Relaxed structures: amorphous SiO2/HfO2 with an oxide layer of 50% Al and 50% Mo

Each slab has the added oxide between SiO2 below and HfO2 above. Learned potentials melted, quenched and relaxed it. DFT then relaxed only its middle, for up to 12 steps.

A slab (Al4Hf24Mo4O114Si24), relaxed in r2SCAN:
170
Lattice="10.5 0 0 0 10.5 0 0 0 30" pbc="T T F"
O 6.674 5.241 5.328
O 9.338 4.465 5.469
O 5.724 2.921 5.572
O 8.583 6.984 5.558
O 5.652 0.36 5.702
O 0.932 2.723 5.845
O 3.814 4.537 5.783
O 0.122 8.522 5.8
O 7.84 9.416 5.796
O 5.369 8.294 5.948
O 1.144 0.239 6.043
Si 5.435 4.437 6.027
Si 8.158 5.497 5.958
O 3.397 1.702 6.136
O 3.029 6.829 6.164
Si 9.041 8.372 6.214
Si 5.002 1.686 6.318
Si 0.051 3.935 6.423
Si 6.322 9.556 6.362
Si 1.845 1.586 6.545
O 1.177 5.092 6.645
Si 1.333 9.261 6.647
Si 2.759 5.348 6.746
O 2.973 9.179 6.689
Si 4.019 7.942 6.78
O 5.596 4.886 7.589
O 8.157 5.403 7.585
O 9.838 3.473 7.817
O 8.956 8.503 7.836
O 5.412 1.902 7.864
O 6.14 9.698 7.98
O 1.737 1.59 8.165
O 4.577 7.365 8.217
O 0.969 8.95 8.203
O 3.217 5.222 8.329
Si 8.679 4.283 8.636
Si 4.744 5.787 8.642
Si 9.995 9.21 8.848
O 9.903 0.354 8.898
O 7.448 3.324 9.094
Si 6.139 2.379 9.234
Si 0.764 1.126 9.363
Si 5.882 10.079 9.513
O 4.262 10.146 9.608
O 6.598 0.983 9.898
O 9.293 4.962 9.955
O 5.332 5.798 10.139
O 1.598 0.042 10.216
O 4.993 3.026 10.184
O 9.873 8.546 10.298
O 0.403 2.341 10.371
O 6.536 9.077 10.578
Si 3.111 10.343 10.716
O 3.444 1.214 11.488
Si 8.889 5.141 11.514
Si 4.226 2.624 11.573
Si 5.991 5.788 11.633
O 3.064 8.977 11.561
O 7.302 4.838 11.66
O 3.097 3.823 11.794
Si 9.739 8.153 11.86
O 9.4 6.577 11.994
Si 6.848 8.742 12.134
Mo 10.433 2.382 12.19
O 6.55 7.168 12.178
O 2.473 6.492 12.261
O 9.314 1.17 12.518
O 9.674 4.069 12.452
O 8.442 8.933 12.462
O 0.664 8.403 12.621
Si 3.275 5.152 12.698
O 4.866 5.401 12.729
Si 2.271 8.081 12.657
O 5.28 2.47 12.75
O 1.231 2.139 13.238
O 5.856 9.428 13.191
O 3.046 8.457 14.028
O 2.707 4.833 14.216
Al 5.292 1.859 14.348
Al 4.534 9.371 14.28
O 3.917 0.582 14.549
O 6.643 1.103 15.1
O 4.808 3.162 15.399
O 1.31 0.628 15.549
O 0.356 3.918 15.493
Mo 1.795 5.027 15.789
O 1.226 6.598 15.791
Mo 2.829 0.255 16.138
O 4.675 9.28 16.056
Al 7.237 1.143 16.661
O 3.262 4.969 16.953
O 3.316 1.635 17.141
O 8.652 2.088 17.189
Hf 9.736 3.793 17.185
Hf 4.693 3.273 17.259
O 8.552 5.378 17.266
O 2.325 9.44 17.338
O 6 4.955 17.548
Al 5.643 9.261 17.46
O 7.215 10.081 17.62
O 6.47 7.659 17.744
O 0.989 4.623 17.806
O 6.218 2.071 17.87
Mo 7.149 6.084 18.229
O 4.618 9.714 18.864
Hf 2.475 5.364 19.015
Hf 2.698 8.682 19.124
O 9.438 3.448 19.167
O 3.8 3.772 19.172
O 3.88 6.928 19.179
O 1.288 7.194 19.249
O 8.783 7.268 19.173
O 9.375 0.222 19.256
Hf 7.954 1.984 19.33
Hf 8.067 9.19 19.492
O 6.62 5.889 19.929
O 6.982 0.423 20.233
O 6.738 3.243 20.244
O 1.613 9.694 20.327
O 1.265 5.082 20.592
Hf 10.23 6.912 20.606
O 6.477 8.552 20.637
O 1.175 1.989 20.653
Hf 5.189 10.342 20.749
Hf 0.134 0.337 20.825
Hf 4.936 3.455 20.793
Hf 5.115 7.043 20.805
Hf 0.001 3.549 20.864
O 4.25 1.625 21.199
O 3.929 8.704 21.233
O 9.391 8.801 21.167
O 9.111 1.888 21.284
O 4.138 5.292 21.314
O 9.266 5.323 21.301
O 5.166 0.014 22.917
O 10.418 0.023 22.921
O 5.16 3.517 22.912
O 10.412 3.531 22.918
O 5.168 7.013 22.92
O 10.419 7.037 22.929
O 2.637 0.021 23.113
O 7.887 0.021 23.117
O 2.631 3.52 23.105
O 7.883 3.527 23.111
O 2.638 7.023 23.116
O 7.889 7.026 23.124
Hf 3.747 1.771 23.394
Hf 8.997 1.776 23.398
Hf 3.751 5.27 23.395
Hf 9.002 5.276 23.408
Hf 3.753 8.771 23.4
Hf 9.005 8.776 23.412
Hf 1.164 0.024 24.506
Hf 6.413 0.019 24.505
Hf 1.163 3.524 24.501
Hf 6.409 3.52 24.5
Hf 1.169 7.026 24.511
Hf 6.414 7.018 24.508
O 2.307 1.775 24.923
O 5.112 1.771 24.87
O 7.554 1.772 24.923
O 10.363 1.783 24.872
O 2.313 5.27 24.922
O 5.116 5.263 24.873
O 7.559 5.268 24.932
O 10.37 5.28 24.881
O 2.312 8.776 24.929
O 5.117 8.767 24.878
O 7.559 8.772 24.934
O 10.369 8.784 24.892

A slab (Al4Hf24Mo4O114Si24), relaxed in r2SCAN:
170
Lattice="10.5 0 0 0 10.5 0 0 0 30" pbc="T T F"
O 9.456 5.36 5.47
O 6.75 5.894 5.491
O 4.896 7.964 5.465
O 4.37 0.25 5.766
O 0.571 7.324 5.766
O 1.628 4.806 5.852
O 4.18 5.397 5.924
O 2.514 9.02 5.867
Si 5.356 6.507 6.085
O 6.089 2.103 6.233
O 3.513 2.834 6.211
Si 0.357 5.767 6.205
Si 4.083 9.208 6.19
O 0.042 10.028 6.22
Si 8.049 5.33 6.296
Si 1.043 8.726 6.426
Si 3.06 4.377 6.525
Si 4.574 1.642 6.584
O 7.927 3.803 6.805
O 8.487 1.21 7.002
Si 7.349 2.369 7.213
Si 9.803 0.37 7.424
O 8.207 6.273 7.617
O 5.62 6.753 7.667
O 0.142 5.611 7.826
O 4.476 9.098 7.771
O 1.114 8.47 8.019
O 0.369 1.413 8.129
O 2.906 4.525 8.148
O 4.504 1.344 8.189
Si 4.758 7.742 8.605
O 9.441 9.755 8.553
O 6.78 2.412 8.749
Si 9.351 6.058 8.731
O 3.315 7.041 8.771
Si 0.017 8.71 9.177
Si 2.909 5.571 9.365
O 8.718 4.696 9.521
O 9.716 7.346 9.63
Si 4.721 1.118 9.744
Si 7.675 3.45 9.889
O 5.396 8.165 10.049
O 6.101 0.322 10.281
O 1.528 5.565 10.259
O 0.888 9.347 10.346
O 3.807 10.352 10.328
O 4.073 5.123 10.409
O 4.418 2.482 10.555
O 6.47 4.161 10.707
Si 5.175 9.58 10.828
O 8.445 2.466 10.927
Si 4.918 3.925 11.061
Si 1.48 5.962 11.848
O 2.169 7.442 11.836
Si 1.409 8.865 11.755
O 0.33 2.864 12.034
Si 9.33 2.394 12.283
O 5.291 9.386 12.448
O 2.341 9.946 12.44
O 0.012 6.228 12.631
O 0.036 8.75 12.613
O 4.723 3.964 12.678
O 2.194 4.854 12.738
O 9.351 0.85 12.871
Al 1.691 3.231 12.982
O 2.77 1.921 13.25
O 8.704 3.364 13.47
Si 2.404 0.444 13.69
O 6.609 5.329 13.831
Si 4.671 9.169 13.912
Mo 10.19 7.54 14.009
Si 5.305 4.43 14.081
O 4.002 7.666 14.052
Al 8.212 4.841 14.169
Si 9.833 0.19 14.273
O 0.965 0.336 14.494
O 3.697 10.327 14.505
O 9.4 9.136 14.654
O 1.213 3.179 14.787
O 8.853 6.413 14.813
O 1.089 7.441 14.908
O 5.447 3.21 15.123
O 4.436 5.447 15.102
O 5.742 8.805 15.127
O 9.012 1.012 15.4
Mo 4.913 7.135 15.642
O 8.199 4.393 15.942
Hf 8.38 2.486 16.423
Mo 1.578 3.254 16.485
O 1.858 4.893 16.627
Al 5.014 2.676 16.692
Al 8.247 6.057 16.654
O 6.558 6.835 16.652
O 3.216 2.304 16.796
O 3.663 7.423 16.808
O 6.563 1.833 17
O 10.388 2.562 17.029
O 9.839 6.749 17.295
O 7.907 5.603 18.44
O 4.944 3.209 18.463
O 8.42 3.041 18.56
O 1.366 8.435 18.578
O 1.548 3.223 18.698
O 4.987 8.434 18.716
O 8.499 0.616 18.786
O 1.465 0.729 18.775
O 4.9 0.718 18.846
O 4.877 5.925 18.783
O 8.501 8.152 18.841
O 1.483 6.038 18.866
Mo 10.403 7.274 18.903
Hf 3.261 7.236 18.953
Hf 6.619 7.197 19.004
Hf 6.702 1.834 19.083
Hf 3.196 1.917 19.082
Hf 10.225 1.94 19.091
Hf 8.354 4.556 20.108
Hf 1.481 4.578 20.244
Hf 4.939 4.553 20.212
Hf 8.461 9.684 20.24
Hf 1.448 9.816 20.229
Hf 4.953 9.763 20.251
O 6.666 3.38 20.417
O 10.165 3.464 20.408
O 10.048 6.001 20.447
O 3.154 8.647 20.412
O 10.262 8.623 20.437
O 3.252 3.385 20.485
O 6.693 8.638 20.505
O 6.707 0.616 20.708
O 3.16 0.662 20.718
O 10.223 0.656 20.714
O 3.205 5.922 20.686
O 6.704 5.928 20.677
O 1.434 4.776 22.351
O 4.941 4.777 22.352
O 8.435 4.773 22.354
O 1.434 10.025 22.35
O 4.944 10.026 22.352
O 8.435 10.024 22.355
O 1.433 2.049 22.543
O 4.936 2.051 22.545
O 1.436 7.3 22.542
O 4.938 7.301 22.546
O 8.436 7.299 22.548
O 8.433 2.049 22.551
Hf 3.186 0.937 22.834
Hf 6.685 0.933 22.839
Hf 10.183 0.934 22.837
Hf 3.186 6.186 22.834
Hf 6.687 6.184 22.838
Hf 10.185 6.185 22.836
Hf 1.435 3.52 23.932
Hf 4.936 3.52 23.935
Hf 8.434 3.52 23.938
Hf 1.437 8.77 23.933
Hf 4.939 8.77 23.935
Hf 8.438 8.769 23.937
O 3.184 4.812 24.304
O 6.685 4.81 24.311
O 10.184 4.812 24.308
O 3.187 10.063 24.303
O 6.686 10.06 24.313
O 10.186 10.062 24.31
O 3.184 2.372 24.358
O 6.683 2.37 24.365
O 10.186 2.372 24.362
O 3.186 7.622 24.36
O 6.687 7.619 24.364
O 10.189 7.622 24.36

A slab (Al4Hf24Mo4O114Si24), relaxed in r2SCAN:
170
Lattice="10.5 0 0 0 10.5 0 0 0 30" pbc="T T F"
O 3.771 7.743 5.44
O 9.585 5.311 5.543
O 9.933 0.17 5.718
O 9.465 2.635 5.666
O 1.26 6.575 5.717
O 5.697 9.625 5.72
O 1.648 9.165 5.818
O 7.476 1.032 6.081
Si 2.315 7.725 6.136
O 9.752 8.157 6.096
O 6.062 6.858 6.211
Si 5.131 8.196 6.227
Si 10.224 6.617 6.281
Si 9.016 1.282 6.434
O 4.958 1.707 6.417
Si 0.182 9.459 6.434
Si 6.038 0.501 6.543
Si 9.757 3.975 6.471
O 5.662 4.224 6.785
O 0.708 3.971 7.189
Si 4.71 3.021 7.355
O 3.136 3.356 7.383
Si 5.891 5.716 7.385
O 8.655 4.036 7.66
O 2.402 7.455 7.746
O 4.741 8.423 7.798
O 9.818 6.382 7.853
O 0.458 9.829 8.009
O 6.136 0.165 8.103
O 9.345 1.273 8.055
Si 1.774 3.389 8.254
O 4.539 5.926 8.277
O 7.151 5.95 8.374
Si 8.667 5.42 8.494
Si 3.788 7.325 8.553
O 1.317 1.88 8.684
Si 0.189 0.711 8.843
O 5.104 2.772 8.899
O 1.963 4.295 9.59
Si 6.263 10.416 9.681
O 8.972 5.199 10.066
O 3.51 7.786 10.074
O 6.862 1.324 10.201
O 4.78 10.072 10.239
Si 5.921 2.63 10.285
O 10.387 0.436 10.37
O 7.275 9.347 10.445
O 6.763 3.94 10.595
Si 3.615 9.184 10.899
O 2.295 10.123 10.959
Si 2.08 4.107 11.2
Si 8.139 4.489 11.289
O 4.95 2.209 11.511
O 2.23 2.476 11.534
Si 0.828 10.404 11.57
O 8.984 3.253 11.882
O 3.547 4.368 11.972
O 0.949 4.899 11.971
O 0.278 8.961 12.041
Si 7.596 9.656 12.023
Si 3.676 2.742 12.296
O 8.499 0.38 12.358
O 7.693 5.562 12.395
O 3.873 8.765 12.441
Al 9.398 1.81 12.662
O 0.5 0.939 12.777
O 8.336 8.266 12.755
O 6.216 9.853 12.828
Si 9.957 8.351 13.262
Al 7.358 6.795 13.525
Si 5.1 8.891 13.472
Al 0.727 5.408 13.588
O 0.145 7.027 13.713
O 3.739 2.173 13.819
O 5.776 7.488 13.809
O 6.893 2.603 14.138
O 2.351 5.17 14.438
O 9.524 1.857 14.495
O 10.088 4.572 14.578
O 9.865 9.396 14.553
O 4.446 9.805 14.732
O 1.81 0.318 14.884
Mo 0.051 0.515 15.046
Al 3.454 0.873 14.952
O 8.154 6.484 15.02
Si 9.175 5.391 15.605
Mo 6.705 3.097 15.727
O 5.011 3.943 15.749
Mo 3.144 4.291 15.755
O 2.296 2.85 16.019
O 8.036 4.222 16.184
O 6.357 8.88 16.307
O 3.848 0.703 16.673
O 6.79 1.661 16.743
Mo 4.815 9.407 16.743
O 10.352 0.704 16.758
O 10.099 5.961 16.802
O 3.694 8.095 16.958
O 2.879 5.26 17.192
O 5.211 10.223 18.429
O 5.292 5.151 18.633
O 1.659 10.268 18.631
O 1.682 2.317 18.685
O 8.707 2.373 18.712
Hf 10.186 6.419 18.725
O 8.546 7.649 18.727
O 8.654 10.396 18.677
O 5.125 2.273 18.778
O 8.499 5.142 18.764
Hf 3.583 6.482 18.792
O 1.633 7.293 18.762
O 5.309 7.636 18.805
Hf 10.419 0.982 18.942
Hf 3.349 1.058 18.86
Hf 7.012 1.16 18.924
Hf 6.91 6.292 19.212
O 0.138 4.822 19.934
O 3.235 4.86 20.023
Hf 1.641 8.867 20.148
Hf 1.671 3.573 20.25
Hf 5.122 3.732 20.153
Hf 8.689 3.722 20.18
Hf 8.657 9.02 20.211
Hf 5.188 9.011 20.275
O 3.471 10.128 20.321
O 10.438 10.105 20.436
O 6.85 10.182 20.388
O 6.954 2.363 20.599
O 6.863 4.853 20.615
O 3.448 7.59 20.612
O 10.357 7.608 20.622
O 3.404 2.332 20.656
O 10.412 2.328 20.659
O 6.934 7.636 20.751
O 1.658 3.493 22.325
O 5.163 3.492 22.319
O 8.662 3.493 22.322
O 1.663 8.744 22.335
O 5.165 8.745 22.336
O 8.666 8.747 22.337
O 1.662 0.966 22.523
O 5.162 0.965 22.522
O 8.662 0.966 22.53
O 1.664 6.218 22.523
O 5.164 6.218 22.519
O 8.663 6.221 22.524
Hf 3.413 2.082 22.806
Hf 6.912 2.081 22.807
Hf 10.412 2.084 22.811
Hf 3.414 7.335 22.816
Hf 6.913 7.336 22.816
Hf 10.414 7.336 22.817
Hf 1.662 4.747 23.91
Hf 5.162 4.745 23.904
Hf 8.661 4.745 23.908
Hf 1.662 10 23.918
Hf 5.162 9.999 23.919
Hf 8.663 9.998 23.922
O 3.412 0.649 24.34
O 6.909 0.647 24.343
O 10.414 0.649 24.344
O 3.414 3.454 24.275
O 6.911 3.451 24.276
O 10.409 3.453 24.283
O 3.414 5.894 24.337
O 6.91 5.893 24.337
O 10.412 5.894 24.337
O 3.413 8.706 24.29
O 6.914 8.703 24.291
O 10.415 8.706 24.293

A slab (Al4Hf24Mo4O114Si24), relaxed in r2SCAN:
170
Lattice="10.5 0 0 0 10.5 0 0 0 30" pbc="T T F"
O 0.125 0.099 5.371
O 0.422 7.996 5.429
O 2.744 9.601 5.578
O 8.546 9.056 5.675
O 8.246 1.367 5.796
Si 1.164 9.407 5.837
O 8.871 6.288 5.938
O 7.656 3.997 5.98
Si 9.131 0.048 6.078
Si 9.46 7.758 6.159
O 4.395 0.877 6.528
O 6.388 6.367 6.515
O 4.925 8.612 6.593
Si 7.702 5.45 6.714
Si 7.792 2.586 6.785
Si 3.871 9.848 6.763
O 3.899 6.18 7.235
O 3.931 3.467 7.339
Si 5.206 7.167 7.276
O 6.352 2.299 7.439
O 1.158 9.436 7.448
Si 4.771 2.083 7.571
O 9.299 10.493 7.707
O 9.624 7.905 7.794
O 8.867 2.793 7.996
Si 3.706 4.853 8.171
O 7.91 5.144 8.32
Si 10.282 9.322 8.255
O 3.472 9.816 8.351
O 5.641 7.363 8.841
O 2.251 5.004 8.87
O 4.45 1.598 9.084
Si 8.786 3.986 9.107
O 4.815 4.94 9.373
O 10.262 4.505 9.53
Si 3.575 0.344 9.58
O 0.066 9.599 9.806
O 2.085 0.877 9.874
Si 5.478 6.269 10.031
O 10.175 1.756 10.233
Si 1.239 4.741 10.177
Si 0.654 0.483 10.446
O 8.061 3.3 10.383
O 7.94 0.558 10.591
O 6.93 5.931 10.668
O 7.668 8.453 10.816
Si 8.717 1.922 10.906
O 4.253 10.18 10.861
O 1.68 3.537 11.242
O 1.1 6.056 11.155
O 4.596 6.888 11.248
Si 7.628 7.034 11.619
Si 7.751 9.838 11.643
O 9.133 6.59 11.939
O 0.693 0.261 12.013
Si 0.194 6.786 12.285
Si 4.827 10.238 12.374
O 6.428 10.194 12.438
O 8.8 2.06 12.541
O 0.626 8.308 12.493
O 8.914 9.688 12.746
Si 4.983 7.355 12.773
Si 1.694 3.146 12.854
O 6.623 7.265 12.886
Si 0.011 9.711 13.025
O 4.433 1.085 13.118
O 4.379 8.834 13.064
O 7.946 4.521 13.259
O 0.209 3.615 13.412
O 3.042 3.821 13.478
O 1.884 1.712 13.604
O 0.396 6.208 13.783
O 4.314 6.385 13.844
Mo 8.869 3.304 13.907
O 0.288 10.156 14.526
Hf 3.844 1.786 14.851
O 7.726 2.448 15.015
Hf 3.587 5.02 14.968
Al 1.25 1.005 15.134
Si 0.341 5.636 15.252
O 9.576 4.57 15.484
O 2.817 0.164 15.582
O 4.704 3.446 15.727
O 1.795 5.27 15.74
O 5.312 0.708 15.907
O 2.139 2.486 15.998
O 5.471 8.229 15.988
O 10.259 1.823 16.093
Al 6.772 1.583 16.25
O 7.35 6.232 16.339
O 10.247 6.656 16.456
O 4.545 5.709 16.642
O 2.462 8.269 16.595
Hf 4.045 9.506 16.735
Al 8.834 5.527 16.846
O 8.055 0.469 16.89
Mo 5.854 6.9 17.203
O 0.169 9.91 17.349
Mo 9.69 0.874 17.467
O 6.691 2.77 17.565
Hf 0.848 8.055 17.576
Al 2.296 2.677 17.713
Hf 4.975 3.96 17.895
O 3.92 2.147 18.11
O 7.239 8.191 18.168
O 4.548 7.775 18.274
O 2.713 4.337 18.437
O 9.007 4.813 18.381
O 1.21 1.63 18.604
O 6.054 5.591 18.572
O 4.053 10.13 18.643
O 9.178 1.637 19.013
O 9.719 8.036 19.016
O 1.859 8.253 19.31
Hf 7.173 2.334 19.533
O 5.411 3.223 19.81
O 6.198 0.737 19.948
Hf 4.306 1.279 19.945
Mo 7.569 8.185 19.907
Hf 3.824 8.436 20.055
Hf 2.183 4.833 20.306
Hf 9.418 4.904 20.274
O 0.434 3.585 20.426
O 0.593 6.119 20.391
O 5.9 8.18 20.393
Hf 0.915 1.613 20.585
Hf 0.267 8.298 20.62
O 8.244 9.636 20.639
O 0.422 10.227 20.697
O 2.786 2.769 20.796
O 3.189 6.547 20.812
O 8.292 6.66 20.796
O 8.228 3.346 20.873
O 3.197 10.235 20.901
O 4.428 1.357 22.485
O 9.681 1.359 22.496
O 4.428 4.864 22.489
O 9.68 4.861 22.497
O 4.428 8.357 22.486
O 9.681 8.356 22.496
O 1.901 1.357 22.682
O 7.153 1.359 22.686
O 1.899 4.861 22.677
O 7.154 4.859 22.687
O 1.898 8.355 22.683
O 7.152 8.359 22.689
Hf 3.018 3.11 22.964
Hf 8.271 3.108 22.977
Hf 3.019 6.609 22.969
Hf 8.271 6.611 22.98
Hf 3.016 10.107 22.966
Hf 8.268 10.109 22.979
Hf 0.436 1.357 24.077
Hf 5.679 1.357 24.071
Hf 0.436 4.858 24.078
Hf 5.682 4.859 24.074
Hf 0.434 8.356 24.081
Hf 5.678 8.358 24.075
O 4.386 3.11 24.439
O 4.384 6.617 24.448
O 4.385 10.11 24.439
O 9.641 10.11 24.45
O 1.583 3.111 24.494
O 6.827 3.108 24.498
O 9.64 3.109 24.451
O 1.583 6.604 24.501
O 6.826 6.607 24.502
O 9.638 6.614 24.457
O 1.584 10.105 24.5
O 6.827 10.109 24.502

A slab (Al4Hf24Mo4O114Si24), relaxed in r2SCAN:
170
Lattice="10.5 0 0 0 10.5 0 0 0 30" pbc="T T F"
O 7.008 1.477 5.485
O 7.602 4.289 5.518
O 7.91 9.407 5.571
O 3.692 1.853 5.686
O 8.846 6.849 5.744
O 3.615 4.779 5.786
O 2.352 7.379 5.861
O 5.194 10.15 5.889
O 0.074 8.82 6.094
Si 6.789 10.482 6.13
O 2.514 9.981 6.188
Si 7.038 2.917 6.255
Si 9.007 8.393 6.297
Si 3.836 0.393 6.439
Si 3.943 3.288 6.44
Si 7.943 5.652 6.391
Si 2.973 6.073 6.609
Si 1.629 8.667 6.582
O 6.534 6.389 6.703
O 5.534 3.272 6.796
O 8.116 2.613 7.421
O 1.665 5.462 7.36
O 4.109 6.675 7.614
O 2.869 3.189 7.67
O 8.678 5.124 7.755
O 6.96 10.434 7.751
O 8.649 8.45 7.895
O 3.984 0.674 8.045
O 0.127 3.354 7.973
Si 5.672 6.67 8.034
Si 1.584 4.051 8.138
O 1.655 8.47 8.208
Si 9.042 3.619 8.269
O 10.211 10.469 8.583
O 6.181 8.06 8.73
Si 7.398 9.168 8.671
O 5.913 5.393 9.002
Si 1.056 9.691 9.145
O 2.063 0.385 9.547
Si 3.661 0.616 9.631
O 1.733 4.384 9.707
O 8.733 3.439 9.863
O 8.004 9.622 10.081
Si 9.515 10.223 10.08
O 4.297 1.946 10.32
O 0.246 9.192 10.497
Si 6.008 5.476 10.623
O 10.219 5.93 10.741
O 4.133 9.921 10.662
O 9.483 1.133 10.806
O 6.914 1.843 10.95
Si 1.094 5.082 10.99
O 7.498 5.931 11.026
Si 8.465 2.352 11.071
O 5.59 4.062 11.226
O 4.895 6.521 11.195
Si 5.471 2.469 11.323
O 2.251 6.014 11.605
Si 8.93 6.228 11.708
O 0.715 3.897 12.03
Si 3.611 6.639 12.158
O 8.901 7.775 12.164
Si 3.55 9.741 12.195
O 2.23 0.095 12.448
O 3.315 8.17 12.49
O 8.805 2.821 12.568
O 5.095 2.206 12.876
O 9.152 5.296 13.013
O 9.884 10.131 13.026
O 4.68 10.174 13.291
Si 9.356 8.679 13.404
Al 0.878 0.424 13.483
Mo 10.2 3.831 13.613
O 3.948 5.85 13.584
Si 4.832 1.109 14.025
O 0.884 2.168 14.045
O 7.868 8.99 14.204
O 10.278 7.879 14.421
O 0.703 4.941 14.468
O 6.266 0.919 14.907
O 3.638 1.519 14.984
O 1.165 10.183 15.069
Mo 3.309 5.674 15.296
Al 2.13 2.305 15.382
O 9.196 3.465 15.4
O 2.281 7.124 15.539
Al 1.036 8.417 15.472
Mo 7.461 10.156 15.496
O 2.727 4.015 15.595
O 9.008 0.296 16.029
O 4.625 5.824 16.334
Al 0.292 0.214 16.707
O 6.667 9.245 16.709
O 1.19 1.789 16.772
Mo 9.024 4.257 17.021
O 7.559 5.249 16.974
O 10.312 5.446 16.981
O 0.639 8.975 17.068
O 8.069 3.079 18.235
O 10.317 0.428 18.5
O 10.339 3.731 18.612
O 2.386 3.827 18.618
O 2.343 7.186 18.639
O 5.101 7.35 18.633
O 2.309 0.202 18.735
O 5.145 0.337 18.698
O 7.631 0.274 18.677
O 5.392 3.765 18.688
Hf 6.31 5.711 18.714
O 7.575 7.37 18.656
Hf 1.298 2.025 18.919
Hf 1.164 5.521 19.043
O 10.383 7.223 18.959
Hf 1.207 8.899 19.042
Hf 6.464 9.071 19.006
Hf 6.447 1.943 19.067
O 7.88 5.309 20.011
Hf 3.851 3.796 20.135
Hf 3.768 0.247 20.185
Hf 9.068 0.263 20.156
Hf 9.051 3.633 20.224
Hf 3.78 7.242 20.179
Hf 8.908 7.195 20.2
O 2.726 2.055 20.377
O 2.652 5.497 20.475
O 2.704 8.957 20.471
O 7.928 9.029 20.456
O 7.857 2.005 20.553
O 10.471 2.005 20.588
O 5.207 5.572 20.554
O 5.214 9.032 20.634
O 10.452 9.174 20.63
O 5.191 2.037 20.662
O 10.398 5.362 20.664
O 4.042 0.273 22.308
O 9.292 0.256 22.308
O 4.043 3.767 22.302
O 9.292 3.757 22.302
O 4.042 7.275 22.305
O 9.292 7.259 22.306
O 1.321 0.266 22.504
O 6.572 0.264 22.501
O 1.321 3.764 22.504
O 6.571 3.764 22.498
O 1.319 7.269 22.505
O 6.571 7.267 22.5
Hf 0.207 2.013 22.789
Hf 5.456 2.014 22.787
Hf 0.209 5.513 22.789
Hf 5.46 5.516 22.783
Hf 0.205 9.016 22.792
Hf 5.455 9.016 22.79
Hf 2.792 0.269 23.895
Hf 8.041 0.259 23.892
Hf 2.797 3.766 23.89
Hf 8.044 3.759 23.888
Hf 2.794 7.269 23.892
Hf 8.043 7.259 23.891
O 1.647 2.018 24.32
O 4.09 2.022 24.264
O 6.895 2.012 24.315
O 9.336 2.007 24.26
O 1.652 5.518 24.315
O 4.093 5.519 24.256
O 6.899 5.513 24.312
O 9.341 5.503 24.261
O 1.645 9.021 24.321
O 4.088 9.02 24.265
O 6.894 9.012 24.318
O 9.336 9.004 24.266
